Relaxed point defects in InNaCdI2Br2 (Pnma)

Each is one defect in a periodic cell, named by the atoms that it adds and removes. Nearby atoms may have rearranged, and its site needn't be the most stable one. Unless it was free, the lattice is the bulk crystal's, which may come from another functional.

Na in place of one I atom (Br24Cd12I23In12Na13, charge -1, atomic moments summing to 0.5 μB), relaxed in r2SCAN:
84
Lattice="0 -13.0068 0 -14.0981 0 0 0 0 -15.5162" pbc="T T T"
Br -5.391 -3.198 -15.176
Br -5.37 -11.949 -15.148
Br -5.37 -7.53 -15.012
I -1.344 -3.222 -14.455
I -1.351 -11.875 -14.446
I -1.344 -7.591 -14.355
Na -8.027 -11.855 -14
Na -8.03 -3.24 -14.007
Cd -13.456 -1.029 -13.938
Cd -13.378 -9.718 -13.771
Na -8.021 -7.663 -13.799
Cd -13.433 -5.451 -13.748
I -11.386 -11.938 -13.312
I -11.388 -3.211 -13.312
In -4.321 -1.054 -13.179
I -11.358 -7.57 -13.148
In -4.253 -5.39 -13.101
In -4.534 -9.804 -12.702
Br -7.316 -1.059 -12.246
Br -7.259 -5.374 -12.097
Br -7.442 -9.896 -11.964
Br -0.139 -1.082 -11.226
Br -0.005 -9.782 -11.115
Br -0.086 -5.33 -11.143
In -11.393 -1.273 -10.679
I -4.093 -7.466 -10.257
I -3.948 -11.976 -10.202
In -11.114 -9.681 -10.204
In -11.063 -5.391 -10.059
I -4.425 -3.189 -10.059
Cd -6.154 -5.586 -9.567
Cd -6.266 -0.847 -9.642
Na -0.974 -7.535 -9.429
Na -1.06 -3.213 -9.369
Na -0.897 -11.924 -9.329
I -8.348 -7.467 -8.86
I -8.4 -3.084 -8.816
Cd -7.272 -11.377 -8.719
Br -12.335 -7.56 -8.27
Br -12.392 -3.149 -8.254
Br -12.188 -11.931 -8.139
Na -9.737 -0.362 -8.09
Br -1.575 -5.38 -7.452
Br -1.506 -9.717 -7.436
Br -1.593 -1.067 -7.401
I -5.587 -9.598 -6.678
I -5.683 -5.379 -6.591
I -5.657 -1.115 -6.439
Na -12.973 -5.377 -6.297
Na -12.935 -9.703 -6.224
Na -13.049 -1.082 -6.187
Cd -7.718 -7.597 -5.964
Cd -7.762 -11.801 -5.887
Cd -7.712 -3.227 -5.91
In -2.861 -11.832 -5.596
In -2.769 -7.56 -5.57
In -2.818 -3.234 -5.529
I -9.734 -5.368 -5.377
I -9.831 -9.6 -5.266
I -9.848 -1.125 -5.127
Br -13.924 -11.866 -4.487
Br -13.868 -7.535 -4.464
Br -13.892 -3.274 -4.471
Br -6.885 -11.825 -3.283
Br -6.844 -7.541 -3.316
Br -6.872 -3.28 -3.281
I -2.743 -1.047 -2.492
I -2.729 -9.704 -2.444
I -2.738 -5.413 -2.405
In -9.837 -11.845 -2.296
In -9.814 -7.518 -2.347
In -9.83 -3.324 -2.283
Cd -0.773 -11.885 -1.905
Cd -0.743 -7.559 -1.87
Cd -0.782 -3.233 -1.905
Na -6.032 -1.044 -1.555
Na -5.964 -9.672 -1.422
Na -6.014 -5.427 -1.449
I -12.808 -1.058 -1.319
I -12.8 -9.716 -1.209
I -12.817 -5.412 -1.168
Br -8.712 -9.68 -0.385
Br -8.758 -1.078 -0.434
Br -8.712 -5.433 -0.283

Na in place of one Cd atom (Br24Cd11I24In12Na13, charge -1), relaxed in r2SCAN:
84
Lattice="0 -13.0068 0 -14.0981 0 0 0 0 -15.5162" pbc="T T T"
Br -5.362 -11.925 -15.063
Br -5.364 -7.591 -15.128
Br -5.361 -3.251 -15.127
I -1.316 -11.922 -14.343
I -1.323 -7.585 -14.338
I -1.32 -3.25 -14.34
Na -8.084 -11.924 -13.957
Na -8.073 -7.582 -13.978
Na -8.07 -3.259 -13.98
Cd -13.36 -9.754 -13.722
Cd -13.363 -5.421 -13.716
Cd -13.36 -1.085 -13.72
In -4.254 -9.748 -13.157
I -11.375 -7.588 -13.15
In -4.268 -5.422 -13.163
I -11.377 -3.255 -13.15
In -4.251 -1.093 -13.154
I -11.377 -11.923 -13.142
Br -7.194 -9.73 -12.199
Br -7.226 -5.422 -12.176
Br -7.192 -1.114 -12.201
Br -0.186 -9.756 -11.109
Br -0.197 -5.419 -11.114
Br -0.188 -1.082 -11.108
I -4.329 -7.577 -10.161
I -4.325 -3.27 -10.165
I -4.3 -11.926 -10.145
In -11.291 -9.762 -10.071
In -11.306 -5.42 -10.088
In -11.29 -1.076 -10.072
Cd -6.339 -1.067 -9.55
Cd -6.346 -9.778 -9.547
Cd -6.324 -5.423 -9.548
Na -1.047 -11.923 -9.309
Na -1.067 -7.587 -9.323
Na -1.063 -3.252 -9.321
I -8.363 -11.928 -9.032
I -8.404 -7.569 -8.958
I -8.398 -3.269 -8.956
Br -12.43 -11.922 -8.161
Br -12.455 -7.573 -8.174
Br -12.452 -3.267 -8.173
Br -1.644 -9.751 -7.353
Br -1.666 -5.419 -7.372
Br -1.64 -1.089 -7.351
I -5.701 -9.676 -6.654
I -5.701 -1.167 -6.658
I -5.766 -5.421 -6.615
Na -13.014 -9.742 -6.19
Na -13.039 -5.419 -6.198
Na -13.004 -1.095 -6.187
Cd -7.815 -7.645 -5.96
Cd -7.814 -3.199 -5.964
Na -7.787 -11.921 -5.92
In -2.819 -11.925 -5.443
In -2.819 -7.584 -5.437
I -9.762 -5.421 -5.408
In -2.818 -3.255 -5.438
I -9.871 -9.664 -5.324
I -9.865 -1.179 -5.321
Br -13.938 -11.923 -4.419
Br -13.923 -7.578 -4.407
Br -13.922 -3.262 -4.406
Br -6.82 -11.923 -3.25
Br -6.86 -7.588 -3.334
Br -6.861 -3.252 -3.336
In -9.714 -11.923 -2.438
I -2.727 -9.76 -2.361
In -9.828 -7.592 -2.367
In -9.827 -3.25 -2.365
I -2.727 -1.079 -2.359
I -2.729 -5.417 -2.341
Cd -0.73 -11.924 -1.804
Cd -0.74 -7.59 -1.799
Cd -0.741 -3.248 -1.799
Na -6.035 -9.772 -1.527
Na -6.027 -5.419 -1.546
Na -6.034 -1.072 -1.53
I -12.777 -9.755 -1.177
I -12.786 -5.418 -1.158
I -12.778 -1.088 -1.177
Br -8.731 -9.744 -0.364
Br -8.7 -5.422 -0.354
Br -8.73 -1.096 -0.365

Cd in place of one Br atom (Br23Cd13I24In12Na12, charge +1), relaxed in r2SCAN:
84
Lattice="0 -13.0068 0 -14.0981 0 0 0 0 -15.5162" pbc="T T T"
Br -5.389 -11.924 -15.138
Br -5.388 -7.59 -15.144
Br -5.384 -3.251 -15.148
I -1.328 -11.928 -14.334
I -1.328 -7.609 -14.298
I -1.328 -3.24 -14.295
Na -8.085 -11.925 -13.961
Na -8.084 -7.587 -13.965
Na -8.075 -3.254 -13.971
Cd -13.376 -9.786 -13.724
Cd -13.388 -5.429 -13.672
Cd -13.377 -1.064 -13.726
In -4.286 -9.753 -13.208
In -4.267 -5.422 -13.212
In -4.283 -1.089 -13.21
I -11.364 -11.932 -13.15
I -11.371 -7.615 -13.066
I -11.37 -3.236 -13.076
Br -7.239 -9.748 -12.166
Br -7.222 -5.419 -12.174
Br -7.238 -1.096 -12.169
Br -0.138 -9.8 -11.06
Br -0.169 -5.424 -11.068
Br -0.141 -1.054 -11.065
I -4.36 -11.927 -10.159
In -11.333 -9.611 -10.194
In -11.331 -1.24 -10.214
I -4.29 -7.571 -10.125
In -11.287 -5.426 -10.085
I -4.295 -3.266 -10.126
Cd -6.282 -9.698 -9.569
Cd -6.3 -5.42 -9.57
Cd -6.285 -1.143 -9.573
Na -1.289 -11.928 -9.405
Na -1.058 -7.601 -9.303
Na -1.053 -3.247 -9.299
I -8.382 -7.582 -8.951
I -8.323 -11.927 -8.94
I -8.374 -3.257 -8.948
Br -12.421 -7.616 -8.165
Br -12.417 -3.232 -8.166
Cd -11.54 -11.935 -8.066
Br -1.559 -9.809 -7.364
Br -1.639 -5.423 -7.355
Br -1.555 -1.037 -7.36
I -5.71 -9.742 -6.605
I -5.725 -5.415 -6.615
I -5.72 -1.101 -6.606
Na -13.02 -5.421 -6.226
Cd -7.717 -11.923 -5.965
Na -13.084 -9.597 -6.025
Cd -7.79 -7.574 -5.984
Cd -7.796 -3.261 -5.983
Na -13.083 -1.246 -6.019
I -9.799 -9.783 -5.487
I -9.798 -1.055 -5.479
In -2.747 -11.923 -5.425
In -2.766 -7.577 -5.414
I -9.788 -5.418 -5.421
In -2.773 -3.267 -5.419
Br -13.837 -11.923 -4.444
Br -13.917 -7.487 -4.351
Br -13.921 -3.358 -4.349
Br -6.887 -11.922 -3.359
Br -6.894 -7.603 -3.373
Br -6.901 -3.235 -3.371
I -2.7 -9.762 -2.372
I -2.699 -1.073 -2.373
In -9.845 -11.924 -2.314
In -9.838 -7.589 -2.335
I -2.745 -5.424 -2.329
In -9.84 -3.256 -2.328
Cd -0.706 -11.924 -1.81
Cd -0.758 -7.579 -1.739
Cd -0.761 -3.263 -1.736
Na -6.011 -9.756 -1.561
Na -6.024 -5.42 -1.576
Na -6.014 -1.083 -1.562
I -12.776 -9.752 -1.166
I -12.772 -1.099 -1.16
I -12.776 -5.429 -1.076
Br -8.721 -9.753 -0.395
Br -8.731 -5.423 -0.405
Br -8.723 -1.086 -0.396

Cd in place of one Br atom (Br23Cd13I24In12Na12, charge +3), relaxed in r2SCAN:
84
Lattice="0 -13.0068 0 -14.0981 0 0 0 0 -15.5162" pbc="T T T"
Br -5.359 -11.928 -15.221
Br -5.411 -7.585 -15.182
Br -5.404 -3.264 -15.18
I -1.355 -11.919 -14.278
I -1.456 -7.687 -14.226
I -1.455 -3.143 -14.226
Na -8.008 -11.926 -14.095
Na -8.075 -7.608 -14.005
Na -8.069 -3.245 -14.008
Cd -13.476 -9.774 -13.733
Cd -13.475 -1.055 -13.734
Cd -13.868 -5.414 -13.582
I -11.338 -11.918 -13.297
In -4.389 -9.78 -13.241
In -4.379 -5.426 -13.248
In -4.383 -1.064 -13.238
I -11.419 -7.766 -12.702
I -11.418 -3.056 -12.696
Br -7.328 -9.783 -12.199
Br -7.331 -5.427 -12.173
Br -7.317 -1.073 -12.201
Br -0.321 -9.79 -11.013
Br -0.119 -5.413 -10.968
Br -0.332 -1.043 -11.014
Cd -10.71 -11.912 -10.356
I -4.406 -11.928 -10.236
In -11.794 -9.384 -10.182
I -4.337 -7.561 -10.197
In -10.966 -5.409 -10.158
I -4.327 -3.293 -10.195
In -11.808 -1.429 -10.18
Cd -6.284 -9.672 -9.64
Cd -6.372 -5.424 -9.601
Cd -6.27 -1.182 -9.643
Na -1.486 -11.921 -9.225
Na -1.255 -7.553 -9.218
Na -1.242 -3.28 -9.21
I -8.431 -7.645 -8.979
I -8.42 -3.205 -8.978
I -8.257 -11.936 -8.938
Br -12.436 -7.638 -8.279
Br -12.423 -3.187 -8.276
Br -1.413 -9.793 -7.255
Br -1.514 -5.419 -7.249
Br -1.399 -1.041 -7.248
I -5.709 -9.767 -6.673
I -5.748 -5.431 -6.703
I -5.699 -1.086 -6.673
Cd -7.774 -7.598 -6.014
Na -12.96 -5.42 -6.042
Cd -7.761 -3.257 -6.014
Cd -7.672 -11.93 -5.864
Na -12.956 -9.606 -5.848
Na -12.943 -1.221 -5.833
I -9.752 -9.799 -5.482
I -9.78 -5.423 -5.519
I -9.741 -1.055 -5.476
In -2.692 -11.924 -5.319
In -2.712 -7.595 -5.306
In -2.709 -3.249 -5.314
Br -13.766 -11.917 -4.338
Br -13.824 -7.471 -4.244
Br -13.819 -3.368 -4.246
Br -6.893 -7.583 -3.415
Br -6.889 -3.266 -3.413
Br -6.829 -11.926 -3.313
In -9.826 -11.929 -2.357
In -9.822 -7.567 -2.387
In -9.822 -3.28 -2.385
I -2.659 -9.758 -2.333
I -2.654 -1.077 -2.339
I -2.674 -5.417 -2.244
Cd -0.701 -11.92 -1.755
Cd -0.742 -7.577 -1.674
Cd -0.738 -3.257 -1.676
Na -6.032 -9.717 -1.591
Na -6.081 -5.423 -1.596
Na -6.026 -1.132 -1.595
I -12.773 -9.715 -1.061
I -12.77 -1.12 -1.064
I -12.778 -5.415 -0.733
Br -8.749 -9.734 -0.434
Br -8.768 -5.425 -0.377
Br -8.744 -1.115 -0.434

Cd in place of one Br atom (Br23Cd13I24In12Na12, charge -1), loosely relaxed in r2SCAN:
84
Lattice="0 -13.0068 0 -14.0981 0 0 0 0 -15.5162" pbc="T T T"
Br -5.395 -11.92 -15.161
Br -5.377 -7.579 -15.08
Br -5.371 -3.264 -15.071
I -1.345 -11.93 -14.433
I -1.354 -7.582 -14.371
I -1.344 -3.257 -14.373
Na -8.107 -7.553 -13.955
Na -8.1 -3.286 -13.954
Na -8.056 -11.924 -13.884
Cd -13.397 -9.742 -13.782
Cd -13.365 -5.425 -13.803
Cd -13.383 -1.102 -13.784
I -11.39 -11.928 -13.279
I -11.386 -7.591 -13.234
I -11.382 -3.254 -13.242
In -4.264 -9.742 -13.122
In -4.258 -5.428 -13.103
In -4.258 -1.102 -13.111
Br -7.177 -9.715 -12.183
Br -7.23 -5.42 -12.155
Br -7.173 -1.122 -12.179
Br -0.152 -9.769 -11.169
Br -0.134 -5.42 -11.181
Br -0.145 -1.073 -11.172
In -11.234 -5.419 -10.166
I -4.323 -3.245 -10.155
I -4.281 -11.917 -10.102
In -11.221 -9.79 -10.114
I -4.332 -7.591 -10.142
In -11.223 -1.051 -10.121
Cd -6.372 -9.813 -9.497
Cd -6.298 -5.412 -9.523
Cd -6.365 -1.012 -9.491
Na -1.009 -11.925 -9.4
Na -1.004 -7.568 -9.424
Na -0.996 -3.271 -9.424
I -8.357 -11.918 -8.97
I -8.372 -7.567 -8.935
I -8.373 -3.264 -8.933
Br -12.392 -7.565 -8.251
Br -12.408 -11.926 -8.208
Br -12.385 -3.279 -8.249
Br -1.569 -9.697 -7.481
Br -1.644 -5.419 -7.486
Br -1.56 -1.145 -7.483
I -5.694 -9.672 -6.632
I -5.762 -5.415 -6.562
I -5.683 -1.164 -6.624
Na -13.03 -5.419 -6.271
Na -12.957 -9.706 -6.228
Na -12.943 -1.139 -6.226
Cd -7.809 -7.681 -5.951
Cd -7.801 -3.152 -5.949
In -2.649 -11.927 -5.725
In -2.837 -7.565 -5.562
In -2.821 -3.272 -5.564
I -9.863 -9.654 -5.339
I -9.726 -5.413 -5.342
I -9.851 -1.183 -5.327
Br -13.927 -11.926 -4.474
Br -13.948 -7.556 -4.488
Br -13.941 -3.285 -4.483
Cd -5.208 -11.91 -4.043
Cd -8.057 -11.906 -3.73
Br -6.853 -7.65 -3.297
Br -6.85 -3.19 -3.296
I -2.769 -9.726 -2.432
In -9.853 -7.599 -2.404
I -2.794 -5.415 -2.411
In -9.85 -3.242 -2.405
I -2.76 -1.113 -2.434
Cd -0.818 -11.921 -1.885
Cd -0.812 -7.568 -1.881
Cd -0.817 -3.271 -1.875
In -10.23 -11.927 -1.841
Na -6.037 -5.419 -1.534
Na -6.058 -9.718 -1.419
Na -6.04 -1.125 -1.423
I -12.876 -9.71 -1.254
I -12.881 -1.145 -1.257
I -12.84 -5.414 -1.233
Br -8.713 -5.421 -0.377
Br -8.749 -9.748 -0.3
Br -8.737 -1.089 -0.303

Cd in place of one Br atom (Br23Cd13I24In12Na12, charge +2, atomic moments summing to 0.6 μB), loosely relaxed in r2SCAN:
84
Lattice="0 -13.0068 0 -14.0981 0 0 0 0 -15.5162" pbc="T T T"
Br -5.383 -11.929 -15.183
Br -5.412 -7.587 -15.176
Br -5.408 -3.264 -15.167
I -1.369 -11.919 -14.248
I -1.407 -7.597 -14.223
I -1.396 -3.235 -14.211
Na -8.052 -11.927 -14.046
Na -8.09 -7.594 -14.01
Na -8.089 -3.254 -14.004
Cd -13.461 -9.763 -13.695
Cd -13.465 -1.065 -13.693
Cd -13.527 -5.422 -13.601
I -11.357 -11.926 -13.195
In -4.342 -9.758 -13.245
In -4.331 -5.426 -13.24
In -4.334 -1.085 -13.24
I -11.411 -7.606 -13.029
I -11.412 -3.224 -12.983
Br -7.301 -9.765 -12.188
Br -7.289 -5.427 -12.189
Br -7.289 -1.086 -12.191
Br -0.152 -9.731 -11.013
Br -0.157 -5.424 -10.97
Br -0.161 -1.098 -11.014
I -4.364 -11.931 -10.214
In -11.47 -9.114 -10.2
I -4.329 -7.568 -10.17
I -4.325 -3.279 -10.168
In -11.484 -1.681 -10.209
Cd -11.005 -11.9 -10.14
In -11.238 -5.434 -10.08
Cd -6.28 -9.697 -9.62
Cd -6.352 -5.425 -9.61
Cd -6.275 -1.157 -9.621
Na -1.358 -11.921 -9.352
Na -1.193 -7.579 -9.208
Na -1.185 -3.263 -9.211
I -8.425 -7.619 -8.96
I -8.423 -3.236 -8.968
I -8.265 -11.935 -8.941
Br -12.485 -7.592 -8.081
Br -12.467 -3.25 -8.116
Br -1.467 -9.832 -7.29
Br -1.446 -1.003 -7.292
Br -1.636 -5.414 -7.247
I -5.712 -9.747 -6.651
I -5.752 -5.426 -6.681
I -5.709 -1.107 -6.656
Na -13.034 -5.417 -6.062
Cd -7.793 -7.588 -5.991
Cd -7.784 -3.264 -5.996
Cd -7.685 -11.928 -5.909
Na -12.999 -9.605 -5.879
Na -12.983 -1.228 -5.883
I -9.766 -9.803 -5.474
I -9.791 -5.423 -5.458
I -9.758 -1.057 -5.472
In -2.704 -11.924 -5.363
In -2.769 -7.603 -5.316
In -2.766 -3.221 -5.328
Br -13.793 -11.923 -4.359
Br -13.913 -7.491 -4.268
Br -13.912 -3.335 -4.272
Br -6.889 -7.592 -3.394
Br -6.885 -3.258 -3.397
Br -6.847 -11.932 -3.333
In -9.839 -7.58 -2.367
In -9.833 -3.265 -2.365
In -9.842 -11.928 -2.338
I -2.697 -9.763 -2.308
I -2.758 -5.41 -2.305
I -2.69 -1.065 -2.304
Cd -0.707 -11.916 -1.743
Cd -0.787 -7.562 -1.668
Cd -0.786 -3.265 -1.666
Na -6.031 -9.744 -1.581
Na -6.064 -5.423 -1.589
Na -6.023 -1.119 -1.578
I -12.803 -9.734 -1.08
I -12.802 -1.104 -1.073
I -12.817 -5.411 -0.967
Br -8.74 -9.748 -0.428
Br -8.764 -5.421 -0.408
Br -8.735 -1.101 -0.424

Cd in place of one I atom (Br24Cd13I23In12Na12, charge +1), relaxed in r2SCAN:
84
Lattice="0 -13.0068 0 -14.0981 0 0 0 0 -15.5162" pbc="T T T"
Br -5.409 -11.929 -15.102
Br -5.407 -7.606 -15.108
Br -5.406 -3.246 -15.109
I -1.322 -11.926 -14.32
I -1.317 -7.607 -14.32
I -1.313 -3.235 -14.322
Na -8.13 -11.925 -13.969
Na -8.119 -7.591 -13.94
Na -8.116 -3.252 -13.94
Cd -13.348 -9.761 -13.73
Cd -13.364 -5.42 -13.707
Cd -13.348 -1.08 -13.727
I -11.354 -11.928 -13.172
In -4.281 -9.77 -13.211
In -4.23 -5.427 -13.226
In -4.275 -1.082 -13.217
I -11.366 -7.589 -13.11
I -11.362 -3.247 -13.114
Br -7.212 -5.423 -12.166
Br -7.327 -9.8 -12.097
Br -7.321 -1.046 -12.098
Br -0.086 -9.774 -11.074
Br -0.179 -5.42 -11.097
Br -0.079 -1.065 -11.072
I -4.453 -11.927 -10.095
In -11.289 -9.769 -10.096
I -4.263 -7.549 -10.138
In -11.317 -5.42 -10.133
I -4.256 -3.305 -10.142
In -11.281 -1.067 -10.093
Cd -6.234 -9.616 -9.603
Cd -6.315 -5.425 -9.572
Cd -6.221 -1.24 -9.61
Na -0.982 -11.925 -9.28
Na -0.996 -7.595 -9.302
Na -0.998 -3.245 -9.3
Cd -8.807 -11.926 -9.003
I -8.373 -7.597 -8.941
I -8.376 -3.248 -8.946
Br -12.384 -7.635 -8.183
Br -12.386 -3.204 -8.189
Br -12.37 -11.923 -8.101
Br -1.67 -9.768 -7.379
Br -1.631 -5.424 -7.358
Br -1.671 -1.075 -7.375
I -5.815 -9.813 -6.677
I -5.813 -1.029 -6.681
I -5.754 -5.428 -6.638
Na -13.082 -9.752 -6.196
Na -13.028 -5.421 -6.227
Na -13.081 -1.089 -6.195
Cd -7.807 -7.578 -5.969
Cd -7.807 -3.268 -5.971
Cd -7.789 -11.927 -5.834
I -9.777 -9.778 -5.485
I -9.779 -1.069 -5.485
In -2.767 -11.924 -5.401
In -2.761 -7.59 -5.417
I -9.789 -5.426 -5.423
In -2.753 -3.258 -5.41
Br -13.92 -11.925 -4.404
Br -13.917 -7.579 -4.415
Br -13.908 -3.265 -4.412
Br -6.865 -7.609 -3.384
Br -6.863 -3.239 -3.386
Br -6.84 -11.928 -3.298
In -9.856 -11.927 -2.268
I -2.718 -9.757 -2.343
In -9.832 -7.592 -2.333
I -2.716 -5.424 -2.346
In -9.828 -3.253 -2.328
I -2.715 -1.09 -2.341
Cd -0.738 -11.927 -1.785
Cd -0.732 -7.591 -1.786
Cd -0.73 -3.256 -1.784
Na -6 -5.424 -1.579
Na -5.989 -1.111 -1.551
Na -5.995 -9.743 -1.545
I -12.774 -9.76 -1.174
I -12.774 -1.088 -1.169
I -12.771 -5.423 -1.139
Br -8.715 -9.752 -0.383
Br -8.708 -5.422 -0.418
Br -8.71 -1.093 -0.383

Cd in place of one I atom (Br24Cd13I23In12Na12, charge +3), relaxed in r2SCAN:
84
Lattice="0 -13.0068 0 -14.0981 0 0 0 0 -15.5162" pbc="T T T"
Br -5.208 -11.911 -15.181
Br -5.412 -7.629 -15.076
Br -5.422 -3.191 -15.03
I -1.215 -11.902 -14.258
Na -7.841 -11.914 -14.238
I -1.277 -7.642 -14.217
I -1.324 -3.297 -14.203
Na -8.135 -7.587 -13.975
Na -8.165 -3.248 -13.962
Cd -13.252 -9.676 -13.784
Cd -13.364 -1.202 -13.71
I -11.235 -11.939 -13.558
Cd -13.288 -5.463 -13.615
In -3.971 -1.084 -13.363
In -4.067 -9.738 -13.34
In -4.267 -5.42 -13.246
I -11.289 -7.628 -12.976
I -11.319 -3.24 -12.936
Br -7.267 -5.412 -12.172
Br -7.622 -9.904 -11.981
Br -7.846 -0.627 -11.767
Cd -9.693 -11.613 -11.121
Br -13.98 -9.925 -11.017
Br -0.085 -5.466 -11.012
Br -0.03 -1.008 -11.029
I -4.289 -3.248 -10.294
I -4.533 -11.883 -10.212
I -4.233 -7.503 -10.248
In -11.174 -5.42 -10.179
In -11.398 -1.054 -9.934
In -11.539 -10.058 -9.724
Cd -6.129 -9.506 -9.619
Cd -6.337 -5.392 -9.605
Cd -6.189 -1.237 -9.604
Na -0.984 -7.659 -9.274
Na -1.001 -3.257 -9.271
Na -1.225 -11.969 -9.2
I -8.343 -7.639 -8.966
I -8.38 -3.21 -8.958
Br -12.261 -7.972 -8.243
Br -12.348 -3.081 -8.209
Br -12.581 -11.919 -7.957
Br -1.468 -5.462 -7.359
Br -1.703 -9.756 -7.329
Br -1.7 -1.14 -7.318
I -5.84 -9.859 -6.728
I -5.719 -5.397 -6.732
I -5.86 -0.955 -6.728
Na -12.981 -5.371 -6.051
Na -13.161 -9.776 -5.981
Cd -7.774 -7.582 -6.004
Cd -7.792 -3.254 -5.994
Na -13.122 -1.151 -6.039
Cd -7.788 -11.914 -5.655
I -9.768 -9.799 -5.485
I -9.775 -5.426 -5.495
I -9.769 -1.044 -5.497
In -2.764 -7.548 -5.401
In -2.751 -3.339 -5.378
In -2.82 -11.959 -5.321
Br -13.913 -7.534 -4.371
Br -13.956 -11.984 -4.335
Br -13.922 -3.303 -4.329
Br -6.834 -7.561 -3.43
Br -6.84 -3.255 -3.422
Br -6.765 -11.922 -3.21
In -9.803 -7.555 -2.383
In -9.808 -3.273 -2.376
I -2.694 -9.745 -2.305
I -2.716 -1.128 -2.264
In -9.861 -11.934 -2.248
I -2.719 -5.451 -2.218
Cd -0.757 -11.947 -1.74
Cd -0.732 -7.587 -1.742
Cd -0.75 -3.296 -1.709
Na -5.952 -9.662 -1.586
Na -6.018 -5.416 -1.558
Na -5.959 -1.162 -1.558
I -12.768 -9.724 -1.189
I -12.779 -1.154 -1.112
I -12.773 -5.439 -1.013
Br -8.665 -9.716 -0.432
Br -8.704 -5.41 -0.407
Br -8.661 -1.125 -0.398

Cd in place of one I atom (Br24Cd13I23In12Na12, charge -1), relaxed in r2SCAN:
84
Lattice="0 -13.0068 0 -14.0981 0 0 0 0 -15.5162" pbc="T T T"
Br -5.296 -11.926 -15.186
Br -5.257 -7.589 -15.141
Br -5.259 -3.254 -15.142
I -1.461 -11.923 -14.536
I -1.14 -7.573 -14.351
I -1.136 -3.258 -14.357
Na -7.871 -11.924 -14.004
Na -7.941 -7.585 -13.983
Na -7.942 -3.254 -13.985
Cd -13.008 -9.438 -13.763
Cd -13.005 -1.396 -13.765
Cd -13.196 -5.417 -13.672
In -4.007 -9.796 -13.206
In -4.179 -5.415 -13.161
In -4.003 -1.047 -13.206
Cd -12.382 -11.92 -13.057
I -11.037 -7.359 -12.958
I -11.04 -3.477 -12.953
Br -7.186 -9.768 -12.207
Br -7.133 -5.422 -12.197
Br -7.183 -1.079 -12.207
Br -0.099 -5.42 -11.096
Br -0.624 -9.774 -10.945
Br -0.624 -1.064 -10.948
In -11.826 -9.91 -10.382
In -11.828 -0.923 -10.379
I -4.38 -11.926 -10.117
I -4.339 -7.589 -10.11
I -4.341 -3.257 -10.103
In -11.226 -5.421 -10.043
Cd -6.362 -9.765 -9.584
Cd -6.323 -5.423 -9.556
Cd -6.361 -1.077 -9.585
Na -1.105 -7.574 -9.253
Na -1.097 -3.262 -9.256
Na -1.261 -11.923 -9.116
I -8.403 -7.619 -8.954
I -8.398 -3.224 -8.955
I -8.438 -11.924 -8.938
Br -12.456 -7.718 -8.23
Br -12.455 -3.124 -8.228
Br -12.605 -11.919 -8.1
Br -1.674 -5.418 -7.399
Br -1.777 -9.703 -7.186
Br -1.776 -1.133 -7.184
I -5.761 -9.75 -6.605
I -5.783 -5.418 -6.613
I -5.771 -1.09 -6.605
Na -13.038 -5.421 -6.374
Na -13.113 -9.744 -6.196
Na -13.111 -1.092 -6.197
Cd -7.805 -11.919 -6.003
Cd -7.802 -7.602 -5.983
Cd -7.803 -3.239 -5.985
I -9.787 -9.757 -5.374
I -9.79 -5.415 -5.433
I -9.783 -1.082 -5.37
In -2.889 -11.925 -5.28
In -2.822 -7.535 -5.345
In -2.818 -3.304 -5.347
Br -13.908 -7.492 -4.494
Br -13.911 -3.349 -4.495
Br -14.006 -11.923 -4.434
Br -6.843 -11.922 -3.379
Br -6.825 -7.583 -3.364
Br -6.824 -3.257 -3.367
I -2.711 -9.686 -2.456
I -2.712 -1.15 -2.451
In -9.793 -11.922 -2.373
In -9.78 -7.58 -2.324
I -2.608 -5.422 -2.261
In -9.783 -3.263 -2.323
Cd -0.711 -11.924 -1.789
Cd -0.627 -7.598 -1.847
Cd -0.628 -3.24 -1.848
Na -5.963 -9.757 -1.557
Na -5.917 -5.42 -1.558
Na -5.963 -1.085 -1.56
I -12.705 -9.708 -1.388
I -12.701 -1.125 -1.39
I -12.645 -5.422 -1.132
Br -8.691 -9.774 -0.357
Br -8.595 -5.419 -0.401
Br -8.694 -1.067 -0.358
